Relaxed point defects in Ag2CdSnSe2S2 (C2)

Each is one defect in a periodic cell, named by the atoms that it adds and removes. Nearby atoms may have rearranged, and its site needn't be the most stable one. Unless it was free, the lattice is the bulk crystal's, which may come from another functional.

One interstitial Cd atom (Ag12Cd7S12Se12Sn6, charge +1, atomic moments summing to 0.7 μB), relaxed in r2SCAN+rVV10:
49
Lattice="4.1672 -8.7172 5.3122 4.1672 8.7172 5.3122 -5.0877 0 10.513" pbc="T T T"
S 0.65 1.423 2.052
Ag 1.599 -2.95 3.815
Ag 1.659 2.844 3.831
Se -0.416 -1.384 4.564
Cd 4.168 -2.958 5.312
Cd 4.163 5.891 5.306
Se 2.06 -4.376 6.13
Se 1.993 1.55 6.08
Ag -0.03 -0.084 6.799
S -1.946 1.451 7.238
S 4.672 -1.406 7.304
S 4.79 4.388 7.279
Sn 2.899 -8.66 7.955
Sn 2.888 3.044 7.951
Sn 2.739 -2.802 8.2
S 0.841 -1.39 8.713
S 0.966 4.32 8.686
Ag -1.001 -3.053 9.01
Ag -0.808 2.622 9.085
Ag 5.848 -0.126 9.165
Se -2.986 -1.424 9.76
Se 3.781 1.48 9.753
Se 3.755 -4.37 9.932
Cd 1.622 -5.789 10.568
Cd 1.626 0.2 10.561
Cd 1.626 5.919 10.564
Se -0.51 -4.365 11.208
Se 6.226 -1.425 11.375
Se -0.53 1.47 11.384
Ag -2.606 -0.127 11.97
Ag 4.236 -3.056 12.128
Ag 4.05 2.625 12.059
S 2.397 -1.389 12.421
S 2.28 4.325 12.447
Sn 0.509 -2.801 12.932
Sn 0.35 -8.662 13.173
Sn 0.359 3.046 13.178
S -1.421 -1.413 13.825
S -1.549 4.384 13.848
S 5.192 1.448 13.897
Ag 3.266 -0.077 14.334
Se 1.193 -4.367 14.994
Se 1.253 1.557 15.052
Cd -0.915 -6.03 15.818
Cd -0.919 0.354 15.821
Se 3.668 -1.386 16.563
Ag 1.644 -2.946 17.317
Ag 1.581 2.844 17.305
S 2.597 1.42 19.077

One interstitial Sn atom (Ag12Cd6S12Se12Sn7, charge +4), loosely relaxed in r2SCAN+rVV10:
49
Lattice="4.1672 -8.7172 5.3122 4.1672 8.7172 5.3122 -5.0877 0 10.513" pbc="T T T"
S 0.68 1.39 2.132
Sn -1.263 0.014 2.644
Ag 1.46 -2.864 3.736
Ag 1.711 2.835 3.877
Se -0.435 -1.318 4.645
Cd 4.16 5.895 5.304
Se 2.194 -4.323 6.094
Se 1.934 1.539 6.121
Ag -0.142 0.003 6.891
S 4.596 -1.467 7.268
S -2.021 1.537 7.314
S 4.753 4.37 7.276
Sn 2.847 3.054 7.977
Sn 2.691 -2.836 8.323
S 0.847 -1.399 8.687
S 0.916 4.3 8.728
Ag -0.977 -3.089 8.969
Ag 5.843 -0.159 9.177
Ag -0.817 2.582 9.159
Se -2.965 -1.461 9.746
Se 3.79 1.435 9.709
Se 3.788 -4.369 9.948
Cd 1.622 -5.792 10.573
Cd 1.629 0.204 10.558
Cd 1.623 5.918 10.565
Se -0.547 -4.374 11.191
Se 6.202 -1.457 11.383
Se -0.536 1.414 11.43
Ag -2.611 -0.16 11.948
Ag 4.062 2.583 11.992
Ag 4.213 -3.088 12.17
S 2.396 -1.389 12.445
S 2.322 4.302 12.405
Sn 0.552 -2.831 12.801
Sn 0.394 3.051 13.153
S 5.275 1.541 13.826
S -1.347 -1.457 13.864
S -1.518 4.359 13.853
Ag 3.381 0.02 14.232
Se 1.064 -4.317 15.026
Se 1.32 1.555 15.019
Cd -0.907 -6.316 15.819
Sn -0.917 -2.904 15.819
Cd -0.915 0.635 15.825
Se 3.683 -1.313 16.477
Ag 1.522 2.841 17.273
Ag 1.793 -2.87 17.39
Sn 4.511 0.014 18.483
S 2.565 1.385 19.003

One interstitial Sn atom (Ag12Cd6S12Se12Sn7, charge +2), loosely relaxed in r2SCAN+rVV10:
49
Lattice="4.1672 -8.7172 5.3122 4.1672 8.7172 5.3122 -5.0877 0 10.513" pbc="T T T"
S 0.538 1.47 1.916
Ag 1.682 -3.141 3.765
Ag 1.932 2.395 3.779
Se -0.305 -1.405 4.456
Cd 4.128 6.006 5.404
Se 2.013 -4.24 6.103
Se 2.019 1.415 6.117
Ag -0.249 -0.017 6.618
S 4.781 4.346 7.219
Sn 5.217 -4.116 7.344
S 4.583 -1.537 7.308
S -1.974 1.579 7.349
Sn 2.904 3.001 7.915
Sn 2.849 -8.651 7.963
Sn 2.467 -2.603 8.035
S 1.027 4.362 8.616
S 0.635 -1.242 8.65
Ag -1.12 -3.02 9.056
Ag 5.656 -0.187 9.078
Ag -0.88 2.895 9.187
Se 3.569 -4.167 9.783
Se -3.034 -1.33 9.828
Se 3.733 1.524 9.816
Cd 1.756 5.901 10.534
Cd 1.576 -5.77 10.612
Cd 1.584 0.2 10.566
Se -0.512 -4.282 11.25
Se 6.149 -1.359 11.359
Se -0.545 1.536 11.377
Ag 4.214 -3.074 12.073
Ag -2.594 -0.052 12.105
Ag 4.222 2.757 12.062
S 2.271 -1.497 12.364
S 2.277 4.308 12.488
Sn 0.337 -2.743 13.078
Sn 0.349 -8.604 13.207
Sn 0.454 2.929 13.243
S -1.572 -1.489 13.851
S 5.17 1.456 13.948
S -1.464 4.317 13.953
Ag 3.136 0.022 14.064
Se 1.123 -4.248 15.013
Se 1.2 1.459 15.167
Cd -1.055 -5.846 15.627
Cd -0.947 0.041 15.788
Se 3.888 -1.16 16.385
Ag 2.702 -3.264 17.04
Ag 1.652 2.867 17.334
S 2.496 1.339 19.092

One interstitial Sn atom (Ag12Cd6S12Se12Sn7, charge +3, atomic moments summing to 0.7 μB), loosely relaxed in r2SCAN+rVV10:
49
Lattice="4.1672 -8.7172 5.3122 4.1672 8.7172 5.3122 -5.0877 0 10.513" pbc="T T T"
S 0.672 1.415 2.088
Sn -1.245 0.031 2.657
Ag 1.578 -2.914 3.829
Ag 1.7 2.827 3.863
Se -0.407 -1.354 4.62
Cd 4.162 5.889 5.304
Se 1.972 1.551 6.115
Se 2.048 -4.383 6.182
Ag -0.081 -0.029 6.861
S -1.996 1.477 7.262
S 4.792 4.401 7.299
S 4.631 -1.398 7.385
Sn 2.892 3.06 7.972
Sn 2.723 -2.831 8.277
S 0.865 -1.408 8.699
S 0.955 4.3 8.71
Ag -0.965 -3.094 8.969
Ag -0.814 2.597 9.102
Ag 5.857 -0.142 9.233
Se -2.976 -1.465 9.71
Se 3.79 1.47 9.75
Se 3.778 -4.366 9.942
Cd 1.622 -5.784 10.571
Cd 1.627 0.214 10.558
Cd 1.622 5.925 10.564
Se -0.536 -4.369 11.196
Se 6.216 -1.461 11.418
Se -0.539 1.45 11.392
Ag -2.63 -0.145 11.893
Ag 4.063 2.607 12.05
Ag 4.206 -3.091 12.169
S 2.381 -1.4 12.43
S 2.284 4.304 12.422
Sn 0.523 -2.823 12.848
Sn 0.352 3.058 13.158
S -1.383 -1.387 13.745
S -1.554 4.392 13.829
S 5.245 1.477 13.879
Ag 3.313 -0.011 14.263
Se 1.211 -4.378 14.938
Se 1.278 1.567 15.029
Cd -0.906 -6.138 15.82
Sn -0.918 -2.892 15.818
Cd -0.918 0.49 15.823
Se 3.654 -1.351 16.501
Ag 1.676 -2.928 17.289
Ag 1.539 2.83 17.293
Sn 4.492 0.028 18.468
S 2.574 1.406 19.052

S in place of one Ag atom (Ag11Cd6S13Se12Sn6, charge +1), loosely relaxed in r2SCAN+rVV10:
48
Lattice="4.1672 -8.7172 5.3122 4.1672 8.7172 5.3122 -5.0877 0 10.513" pbc="T T T"
S 0.456 1.359 1.726
Ag 1.577 2.619 3.671
Ag 1.809 -2.994 3.776
Se -0.37 -1.402 4.48
Cd 3.937 5.716 5.331
Se 2.101 1.491 6.026
Se 2.038 -4.299 6.067
Ag 0.034 -0.135 6.747
S 4.845 -1.497 7.24
S -1.854 1.464 7.243
S 4.791 4.396 7.311
Sn 2.929 -2.797 7.933
Sn 2.928 2.975 7.943
S 1.08 -1.4 8.649
S 1.019 4.29 8.647
Ag 5.666 -0.068 9.081
Ag -0.887 -2.844 9.228
Ag -0.783 2.616 9.204
Se 3.794 -4.42 9.723
Se -3.233 -1.341 9.855
Se 3.815 1.631 9.919
Cd 1.645 -5.718 10.576
Cd 1.755 0.122 10.632
Cd 1.684 5.878 10.552
Se 6.109 -1.408 11.304
Se -0.424 -4.282 11.358
Se -0.382 1.408 11.45
S -3.268 -0.131 11.848
Ag 4.243 -3.236 12.005
Ag 4.076 2.945 12.205
S 2.429 -1.547 12.477
S 2.239 4.557 12.69
Sn 0.332 -8.503 13.093
Sn 0.496 -2.781 13.219
Sn 0.43 3.003 13.222
Sn 6.871 -0.024 13.282
S -1.392 -1.443 13.825
S -1.58 4.234 13.84
S 5.096 1.45 13.952
Ag 3.149 -0.135 14.38
Se 1.338 -4.353 15.062
Se 1.259 1.583 15.172
Cd -0.947 -5.474 15.561
Cd -0.848 0.079 15.793
Se 3.716 -1.417 16.63
Ag 1.665 -3.068 17.318
Ag 1.66 2.895 17.413
S 2.581 1.424 19.205

S in place of one Sn atom (Ag12Cd6S13Se12Sn5, charge +1, atomic moments summing to 0.7 μB), relaxed in r2SCAN+rVV10:
48
Lattice="4.1672 -8.7172 5.3122 4.1672 8.7172 5.3122 -5.0877 0 10.513" pbc="T T T"
S 0.73 1.264 2.011
S -0.952 0.252 2.571
Ag 1.577 -3.013 3.809
Ag 1.609 2.83 3.837
Se -0.302 -1.108 4.307
Cd 4.095 -5.79 5.281
Cd 4.057 5.853 5.304
Se 2.014 -4.332 6.049
Se 2.082 1.513 6.064
Ag 0.019 -0.084 6.78
S -1.93 1.434 7.216
S 4.816 -1.431 7.334
S 4.797 4.341 7.27
Sn 2.909 -2.816 7.913
Sn 2.942 2.966 7.989
S 0.991 -1.493 8.593
S 1.044 4.362 8.603
Ag -1.005 -3.002 8.995
Ag -0.933 2.874 9.009
Ag 5.755 -0.275 9.388
Se 3.691 -4.363 9.796
Se -3.049 -1.437 9.793
Se 3.789 1.561 9.937
Cd 1.721 6.069 10.394
Cd 1.529 -5.811 10.51
Cd 1.682 0.064 10.538
Se -0.446 1.522 11.235
Se -0.513 -4.275 11.265
Se 6.231 -1.452 11.598
Ag 4.171 -3.108 12.033
Ag -2.332 -0.207 11.987
Ag 4.176 2.83 12.349
S 2.247 4.435 12.371
S 2.241 -1.55 12.499
Sn 0.366 3.066 13.1
Sn 0.342 -8.636 13.204
Sn 0.332 -2.877 13.204
S -1.574 4.354 13.781
S -1.523 -1.5 13.944
S 4.926 1.33 14.045
Ag 2.955 -0.054 14.332
Se 1.138 -4.356 15.132
Se 1.143 1.668 15.105
Cd -0.875 0.094 15.86
Se 3.736 -1.339 16.532
Ag 1.687 -2.898 17.268
Ag 1.703 2.846 17.438
S 2.543 1.33 19.219

Se in place of one Ag atom (Ag11Cd6S12Se13Sn6, charge +1), loosely relaxed in r2SCAN+rVV10:
48
Lattice="4.1672 -8.7172 5.3122 4.1672 8.7172 5.3122 -5.0877 0 10.513" pbc="T T T"
S 0.449 1.427 1.815
Ag 1.572 2.658 3.722
Ag 1.704 -3.03 3.807
Se -0.397 -1.38 4.501
Cd 3.954 5.74 5.321
Se 2.082 1.498 6.045
Se 2.049 -4.307 6.08
Ag 0.017 -0.126 6.768
S 4.842 -1.489 7.206
S -1.863 1.48 7.242
S 4.803 4.372 7.28
Sn 2.933 -2.784 7.929
Sn 2.932 2.985 7.948
S 1.088 -1.386 8.645
S 1.029 4.309 8.645
Ag 5.704 -0.094 9.049
Ag -0.833 -2.877 9.189
Ag -0.793 2.656 9.181
Se 3.779 -4.375 9.754
Se -3.163 -1.434 9.766
Se 3.842 1.617 9.892
Cd 1.639 -5.712 10.568
Cd 1.76 0.155 10.613
Cd 1.669 5.89 10.559
Se -0.449 -4.292 11.346
Se 6.127 -1.385 11.305
Se -0.373 1.442 11.421
Se -3.189 -0.261 11.934
Ag 4.244 -3.18 12.03
Ag 4.09 2.917 12.178
S 2.391 -1.525 12.467
S 2.257 4.533 12.661
Sn 0.346 -8.521 13.098
Sn 0.472 -2.785 13.189
Sn 0.429 3.017 13.207
Sn 6.882 0.012 13.282
S -1.58 4.239 13.84
S -1.447 -1.483 13.859
S 5.075 1.449 13.961
Ag 3.153 -0.159 14.386
Se 1.321 -4.326 15.048
Se 1.249 1.57 15.145
Cd -0.926 -5.513 15.616
Cd -0.872 0.115 15.788
Se 3.7 -1.419 16.633
Ag 1.657 -3.078 17.322
Ag 1.661 2.839 17.402
S 2.608 1.42 19.219

Se in place of one Cd atom (Ag12Cd5S12Se13Sn6, charge +1, atomic moments summing to 0.8 μB), relaxed in r2SCAN+rVV10:
48
Lattice="4.1672 -8.7172 5.3122 4.1672 8.7172 5.3122 -5.0877 0 10.513" pbc="T T T"
S 0.603 1.332 2.146
Ag 1.589 -3.045 3.687
Ag 1.608 2.881 3.841
Se -0.434 -1.513 4.555
Se 4.349 -5.386 5.906
Se 2.053 1.466 6.009
Se 2.226 -4.276 6.056
Ag 0.015 -0.111 6.743
S -1.905 1.422 7.168
S 4.741 4.319 7.188
S 4.821 -1.436 7.324
Sn 2.872 2.947 7.911
Sn 2.923 -2.724 8.066
S 0.95 -1.457 8.621
S 0.966 4.275 8.615
Ag 5.99 -0.003 9.046
Ag -1.046 2.813 9.042
Ag -0.975 -2.997 9.064
Se -3.007 -1.383 9.742
Se 3.778 1.471 9.78
Se 3.709 -4.293 9.895
Cd 1.62 0.131 10.544
Cd 1.583 -5.744 10.572
Cd 1.636 5.758 10.59
Se -0.553 -4.334 11.278
Se 6.174 -1.387 11.3
Se -0.51 1.514 11.276
Ag -2.556 -0.101 11.975
Ag 4.228 2.742 12.005
Ag 4.188 -3.001 12.146
S 2.231 -1.456 12.466
S 2.304 4.263 12.546
Sn 0.343 -8.646 13.11
Sn 0.307 -2.782 13.101
Sn 0.363 2.947 13.201
Sn 7.007 -0.031 13.3
S -1.528 4.328 13.83
S -1.583 -1.474 13.852
S 5.173 1.429 13.906
Ag 3.223 -0.1 14.313
Se 1.173 -4.184 15.056
Se 1.2 1.47 15.113
Cd -0.915 0.033 15.825
Cd -0.951 5.91 15.766
Se 3.737 -1.438 16.515
Ag 1.685 -2.933 17.342
Ag 1.56 2.768 17.388
S 2.742 1.516 19.112

Ag in place of one S atom (Ag13Cd6S11Se12Sn6, charge +1), relaxed in r2SCAN+rVV10:
48
Lattice="4.1672 -8.7172 5.3122 4.1672 8.7172 5.3122 -5.0877 0 10.513" pbc="T T T"
Sn -0.984 0.214 2.497
Ag 1.569 -3.205 3.811
Ag 1.73 3.206 4.272
Se -0.34 -1.451 4.413
Cd 4.105 0.118 5.254
Cd 4.104 5.847 5.353
Se 1.979 1.442 6.108
Se 2.036 -4.361 6.171
Ag -0.106 -0.247 6.673
S -1.945 1.4 7.178
S 4.826 4.227 7.2
S 4.754 -1.397 7.253
Ag 3.789 -5.922 7.713
Sn 2.834 -2.658 7.951
Sn 2.928 2.941 7.962
S 0.915 -1.39 8.652
S 1.065 4.313 8.676
Ag -0.949 2.881 8.86
Ag -1.105 -2.843 9.117
Ag 5.686 -0.245 9.266
Se 3.581 -4.254 9.851
Se -3.104 -1.289 9.926
Se 3.798 1.546 9.907
Cd 1.453 -5.868 10.506
Cd 1.643 0.17 10.577
Cd 1.73 5.93 10.573
Se -0.45 1.689 11.206
Se -0.538 -4.305 11.256
Se 6.234 -1.449 11.466
Ag -1.962 -0.203 11.971
Ag 4.227 -3.036 12.2
Ag 4.091 2.641 12.293
S 2.237 -1.529 12.427
S 2.309 4.377 12.569
Sn 0.346 -2.846 13.145
Sn 0.336 -8.65 13.199
Sn 0.392 3.043 13.203
S -1.508 4.441 13.774
S -1.589 -1.604 13.943
S 5.175 1.202 13.974
Ag 3.19 -0.271 14.322
Se 1.174 1.431 15.013
Se 1.202 -4.297 15.071
Cd -1.045 -5.559 15.378
Se 3.722 -1.445 16.623
Ag 1.69 2.696 17.243
Ag 1.575 -2.911 17.272
S 2.516 1.316 19.151

Ag in place of one S atom (Ag13Cd6S11Se12Sn6, charge -1), loosely relaxed in r2SCAN+rVV10:
48
Lattice="4.1672 -8.7172 5.3122 4.1672 8.7172 5.3122 -5.0877 0 10.513" pbc="T T T"
Ag 0.551 2.164 2.853
Ag 1.624 -3.002 3.798
Se -0.544 -1.653 4.568
Ag 1.979 3.764 4.62
Cd 3.974 -0.051 5.209
Se 2.4 -4.495 5.849
Se 1.966 1.531 6.021
Ag -0.029 -0.268 6.678
S -1.926 1.37 7.157
S 4.699 -1.453 7.273
S 4.869 4.236 7.251
Sn 2.853 -2.935 7.783
Sn 2.911 -8.59 8.016
Sn 2.943 2.941 7.951
S 1.02 -1.561 8.567
S 1.048 4.321 8.562
Ag -1.054 3.015 8.806
Ag -1.143 -2.837 8.971
Ag 5.884 -0.172 9.137
Se 3.493 -4.568 9.689
Se 3.829 1.479 9.823
Se -2.928 -1.166 9.956
Cd 1.283 -6 10.498
Cd 1.693 0.063 10.482
Cd 1.57 5.697 10.691
Se -0.353 1.624 11.145
Se -0.588 -4.271 11.181
Se 6.224 -1.508 11.367
Ag 4.221 -3.241 11.858
Ag -2.786 0.717 11.953
Ag 4.506 2.835 12.028
S 2.262 -1.625 12.317
S 2.384 4.18 12.583
Sn 0.226 -2.743 13.059
Sn 0.348 -8.684 13.201
Sn 0.429 2.896 13.212
S -1.704 -1.293 13.55
S -1.23 4.585 13.809
S 4.841 1.214 13.907
Ag 2.98 -0.394 14.351
Se 1.183 -4.102 14.981
Se 1.067 1.356 15.146
Cd -0.786 5.989 15.978
Cd -0.284 -6.114 16.056
Se 3.663 -1.483 16.654
Ag 1.742 2.665 17.341
Ag 1.516 -3.02 17.376
S 2.707 1.434 19.268

Ag in place of one S atom (Ag13Cd6S11Se12Sn6, charge -3), loosely relaxed in r2SCAN+rVV10:
48
Lattice="4.1672 -8.7172 5.3122 4.1672 8.7172 5.3122 -5.0877 0 10.513" pbc="T T T"
Ag 1.931 2.854 3.658
Ag 1.404 -2.898 3.845
Se -0.79 -1.561 4.614
Cd 3.919 -0.018 5.14
Se 2.196 -4.331 6.001
Se 1.975 1.614 6.001
Ag 0.036 -0.2 6.677
S -1.926 1.384 7.15
S 4.694 -1.421 7.241
S 4.913 4.295 7.261
Ag 3.89 -5.937 7.362
Sn 2.944 -8.603 7.892
Sn 2.782 -2.769 7.921
Sn 2.981 2.982 7.916
S 0.923 -1.425 8.666
S 0.954 4.088 8.651
Ag 5.926 -0.135 9.135
Ag -1.221 -2.885 9.192
Ag -0.93 2.411 9.217
Se 3.669 -4.429 9.7
Se 3.911 1.574 9.834
Se -2.972 -1.04 10.018
Cd 1.463 -5.821 10.486
Cd 1.843 0.117 10.564
Cd 1.332 5.723 10.59
Se -0.392 -4.196 11.297
Se 6.233 -1.57 11.315
Se -0.378 1.265 11.468
Ag 4.291 -3.24 12.087
Ag 4.311 2.863 12.187
S 2.457 -1.574 12.302
Ag -3.54 0.733 12.394
S 2.271 4.32 12.578
Sn 0.426 2.902 13.247
Sn 0.245 -2.458 13.316
S -2.315 -0.959 13.653
S -1.318 4.486 13.838
S 4.952 1.249 13.977
Ag 3.056 -0.352 14.376
Se 1.801 -4.082 14.87
Se 1.087 1.393 15.202
Cd 0.375 -6.093 15.732
Cd -0.771 5.953 15.899
Se 3.473 -1.5 16.738
Ag 1.296 -3.234 17.298
Ag 1.875 2.821 17.323
Sn 4.511 0.032 18.466
S 2.771 1.505 19.26

Ag in place of one Se atom (Ag13Cd6S12Se11Sn6, charge +1), relaxed in r2SCAN+rVV10:
48
Lattice="4.1672 -8.7172 5.3122 4.1672 8.7172 5.3122 -5.0877 0 10.513" pbc="T T T"
S 0.533 1.534 1.977
Ag 1.635 -2.964 3.728
Ag 1.819 2.596 3.761
Se -0.446 -1.424 4.496
Cd 4.105 -5.655 5.272
Cd 4.097 0.025 5.334
Se 2.065 -4.199 6.037
Se 1.959 1.515 6.076
Ag -0.008 -0.244 6.793
S -1.88 1.394 7.201
S 4.819 4.334 7.231
S 4.725 -1.534 7.268
Sn 2.871 -8.644 7.946
Sn 2.934 2.999 7.929
Sn 2.957 -3.006 8.147
S 1.061 -1.517 8.612
S 0.979 4.275 8.617
Ag 5.718 -0.041 8.938
Ag -0.979 -2.897 8.989
Ag -1.01 2.78 9.081
Se -2.991 -1.343 9.817
Se 3.744 1.548 9.843
Ag 4.009 -4.448 10.192
Cd 1.616 0.108 10.476
Cd 1.474 -5.874 10.61
Cd 1.612 5.859 10.579
Se -0.481 -4.26 11.225
Se 6.264 -1.304 11.231
Se -0.482 1.496 11.298
Ag -2.607 0.03 12.054
Ag 4.252 2.903 12.058
Ag 4.387 -2.698 12.423
S 2.254 -1.515 12.394
S 2.242 4.334 12.534
Sn 0.335 -8.633 13.197
Sn 0.358 -2.829 13.173
Sn 0.357 2.972 13.196
S -1.525 -1.439 13.797
S -1.57 4.344 13.832
S 5.126 1.426 13.892
Ag 3.155 -0.142 14.277
Se 1.186 -4.278 15.089
Se 1.146 1.467 15.105
Cd -0.906 5.866 15.799
Se 3.693 -1.364 16.57
Ag 1.65 -2.925 17.316
Ag 1.698 2.808 17.309
S 2.624 1.449 19.182

Ag in place of one Se atom (Ag13Cd6S12Se11Sn6, charge -1), loosely relaxed in r2SCAN+rVV10:
48
Lattice="4.1672 -8.7172 5.3122 4.1672 8.7172 5.3122 -5.0877 0 10.513" pbc="T T T"
S 0.637 2.056 2.151
Ag 1.329 -2.664 3.566
Ag 2.179 2.581 4.012
Se -0.558 -1.063 4.247
Cd 4.046 0.153 5.233
Se 2.043 -4.101 5.723
Se 1.927 1.473 6.245
Ag -0.124 -0.441 6.699
S 4.604 -1.444 7.087
S 4.971 4.139 7.3
S -1.932 1.331 7.358
Sn 2.911 -3.112 7.942
Sn -3.862 -0.009 8.02
Sn 3.025 2.921 8.059
S 1.041 -1.561 8.544
Ag -1.118 -2.716 8.927
S 1.126 4.212 8.87
Ag 5.77 -0.43 9.058
Ag -1.079 2.933 9.109
Ag 4.709 -3.845 9.763
Se 3.894 1.412 9.922
Se -3.046 -1.292 10.058
Cd 1.755 -0.043 10.426
Cd 1.781 6.073 10.54
Cd 1.123 -6.063 10.874
Se 6.074 -2.094 11.059
Se -0.516 -4.103 11.243
Se -0.336 1.435 11.199
Ag 4.413 2.971 12.031
Ag -2.713 0.412 12.134
Ag 4.122 -3.124 12.515
S 2.294 -1.5 12.504
S 2.374 4.414 12.457
Sn 6.968 0.379 12.722
Sn 0.544 2.955 13.038
Sn 0.293 -2.694 13.219
S -1.622 -1.31 13.712
S -1.324 4.334 13.725
S 5.099 1.616 13.976
Ag 3.319 -0.092 14.34
Se 1.182 1.482 15.031
Se 1.183 -4.111 15.125
Cd -0.929 -5.605 15.752
Cd -0.802 5.64 15.879
Se 3.711 -1.394 16.651
Ag 1.949 2.673 17.259
Ag 1.541 -2.828 17.574
S 2.577 1.339 19.28

Ag in place of one Se atom (Ag13Cd6S12Se11Sn6, charge -3), relaxed in r2SCAN+rVV10:
48
Lattice="4.1672 -8.7172 5.3122 4.1672 8.7172 5.3122 -5.0877 0 10.513" pbc="T T T"
S 0.555 1.706 2
Ag 1.34 -2.787 3.596
Ag 2.051 2.521 3.718
Se -0.419 -1.047 4.437
Cd 4.013 0.216 5.175
Cd 4.103 -5.68 5.256
Cd 4.031 5.767 5.288
Se 2.014 -4.159 5.76
Se 1.919 1.594 6.125
Ag -0.071 -0.21 6.923
S 4.717 -1.276 7.038
S 4.861 4.232 7.191
S -1.965 1.404 7.348
Sn 3.128 -3.048 7.875
Sn 2.948 2.995 8.012
S 1.13 -1.617 8.57
S 1.156 4.391 8.818
Ag -0.982 2.98 9.062
Ag -1.003 -2.858 9.157
Ag 5.804 -0.386 9.175
Ag 4.433 -4.189 9.921
Se 3.846 1.48 9.878
Se -3.117 -1.409 9.959
Cd 1.789 -0.097 10.47
Cd 1.9 6.068 10.616
Cd 2.138 -5.424 10.74
Se 5.787 -2.216 10.986
Se -0.296 1.474 11.168
Se -0.388 -4.285 11.313
Ag -2.571 0.265 12.023
Ag 4.431 2.826 12.14
Ag 3.56 -3.647 12.382
S 2.419 4.408 12.527
S 2.296 -1.427 12.642
Sn 6.741 0.202 12.94
Sn 0.514 3.022 13.04
Sn 0.29 -2.715 13.177
Sn 0.341 -8.686 13.265
S -1.644 -1.363 13.744
S -1.434 4.328 13.655
S 5.185 1.761 14.232
Ag 3.311 0.127 14.402
Se 1.123 -4.175 15.116
Se 1.123 1.582 15.05
Se 3.788 -1.397 16.577
Ag 1.836 2.779 17.337
Ag 1.614 -2.77 17.385
S 2.549 1.317 19.234

Ag in place of one Se atom (Ag13Cd6S12Se11Sn6, charge -2, atomic moments summing to 0.6 μB), loosely relaxed in r2SCAN+rVV10:
48
Lattice="4.1672 -8.7172 5.3122 4.1672 8.7172 5.3122 -5.0877 0 10.513" pbc="T T T"
S 0.542 1.76 2.043
Ag 1.335 -2.754 3.537
Ag 2.039 2.542 3.763
Se -0.463 -1.095 4.404
Cd 4.105 -5.667 5.272
Cd 4.045 0.111 5.26
Cd 4.06 5.75 5.273
Se 2.028 -4.111 5.741
Se 1.951 1.562 6.133
Ag -0.082 -0.202 6.831
S 4.677 -1.372 7.177
S 4.91 4.213 7.174
S -1.953 1.422 7.321
Sn 2.96 -3.047 7.922
Sn 3.002 2.976 8.01
S 1.055 -1.552 8.568
S 1.17 4.337 8.824
Ag -0.963 2.97 9.033
Ag -1.069 -2.823 9.131
Ag 5.836 -0.373 9.262
Ag 4.423 -4.177 9.878
Se 3.861 1.477 9.902
Se -3.131 -1.355 9.958
Cd 1.78 -0.066 10.476
Cd 1.866 6.033 10.645
Cd 2.083 -5.461 10.687
Se 5.789 -2.271 11.022
Se -0.316 1.467 11.166
Se -0.324 -4.239 11.272
Ag -2.602 0.301 12.044
Ag 4.46 2.878 12.121
Ag 3.661 -3.578 12.408
S 2.395 4.374 12.548
S 2.311 -1.452 12.615
Sn 6.772 0.208 12.911
Sn 0.495 2.977 13.058
Sn 0.296 -2.708 13.194
Sn 0.328 -8.657 13.256
S -1.427 4.324 13.644
S -1.63 -1.35 13.74
S 5.197 1.753 14.191
Ag 3.314 0.123 14.382
Se 1.135 -4.186 15.099
Se 1.118 1.539 15.078
Se 3.777 -1.375 16.583
Ag 1.611 -2.779 17.344
Ag 1.927 2.8 17.305
S 2.541 1.335 19.238

Ag in place of one Sn atom (Ag13Cd6S12Se12Sn5, charge -3), relaxed in r2SCAN+rVV10:
48
Lattice="4.1672 -8.7172 5.3122 4.1672 8.7172 5.3122 -5.0877 0 10.513" pbc="T T T"
S 0.788 1.467 1.963
Ag 1.445 -2.984 3.833
Ag 1.626 2.847 3.777
Se -0.434 -1.361 4.545
Cd 4.005 0.075 5.294
Cd 4.089 5.973 5.335
Se 2.127 -4.332 6.009
Se 1.96 1.554 6.079
Ag -0.036 -0.208 6.781
S 4.736 -1.466 7.225
S -1.928 1.453 7.209
S 4.819 4.326 7.218
Ag 2.883 -8.465 7.939
Sn 2.895 -2.878 7.941
Sn 2.901 3.031 7.939
S 1.054 -1.468 8.662
S 0.986 4.331 8.663
Ag -0.93 -2.992 9.018
Ag 5.81 -0.209 9.114
Ag -0.969 2.797 9.079
Se -2.961 -1.396 9.76
Se 3.835 1.565 9.811
Se 3.668 -4.341 9.863
Cd 1.519 -5.827 10.457
Cd 1.714 5.978 10.546
Cd 1.791 0.077 10.588
Se -0.493 -4.254 11.302
Se 6.234 -1.374 11.338
Se -0.373 1.456 11.275
Ag 4.345 -2.999 12.038
Ag -2.495 -0.106 12.017
Ag 4.182 2.864 12.116
S 2.3 -1.519 12.528
S 2.2 4.36 12.512
Sn 0.352 -8.617 13.198
Sn 0.354 -2.791 13.196
Sn 0.353 2.975 13.198
S -1.59 -1.515 13.863
S 4.989 1.464 13.928
S -1.496 4.36 13.882
Ag 3.191 -0.119 14.383
Se 1.201 -4.255 15.091
Se 1.08 1.458 15.12
Cd -0.814 -5.828 15.939
Se 3.671 -1.405 16.641
Ag 1.685 2.787 17.319
Ag 1.623 -2.997 17.376
S 2.629 1.445 19.194
